Relaxed crystal structures

Fe3RhAs8 (P2/m), relaxed in r2SCAN:
{"group": "P2/m", "cell": {"a": 5.282, "b": 2.977, "c": 12.051, "beta": 90.05}, "sites": [["Fe", "1a", 0, 0, 0], ["Fe", "2n", 0.4985, 0.5, 0.7523], ["Rh", "1c", 0, 0, 0.5], ["As", "2m", 0.179, 0, 0.6895], ["As", "2m", 0.1822, 0, 0.1789], ["As", "2n", 0.32, 0.5, 0.933], ["As", "2n", 0.3355, 0.5, 0.4277]]}
